Relaxed surfaces of ZnCN2 (I-42d)

Miller indices refer to the conventional cell with roughly a = 8.7 Å, c = 5.4 Å. A slab's termination, or an adsorbate's site, needn't be the most stable one. Unless it was free, the lattice is the bulk crystal's, which may come from another functional.

A (110) slab (8 C, 16 N and 8 Zn atoms), relaxed in r2SCAN+rVV10:
32
Lattice="5.448 0 0 2.724 6.1323 0 0 0 24.7098" pbc="T T F"
N 2.349 1.665 7.005
C 3.44 1.282 7.286
N 4.596 0.858 7.54
Zn 6.15 1.955 7.901
N 5.904 3.976 7.858
Zn 7.435 5.143 7.956
C 4.784 4.307 8.225
N 3.675 4.562 8.66
N 0.894 1.668 9.971
C 2.001 1.947 10.399
Zn 3.41 4.258 10.649
N 3.116 2.288 10.787
N 7.212 5.363 10.818
Zn 4.755 1.23 11.021
C 6.115 5.003 11.237
N 5.022 4.695 11.683
N 5.022 1.438 13.027
C 0.667 1.129 13.473
Zn 4.755 4.902 13.689
N 1.764 0.769 13.891
N 3.116 3.845 13.923
Zn 3.41 1.875 14.061
C 2.001 4.186 14.311
N 6.342 4.464 14.739
N 3.675 1.57 16.05
C 4.784 1.825 16.485
Zn 1.987 0.989 16.754
Zn 6.15 4.177 16.809
N 5.904 2.156 16.852
N 4.596 5.274 17.17
C 3.44 4.85 17.424
N 2.349 4.467 17.705
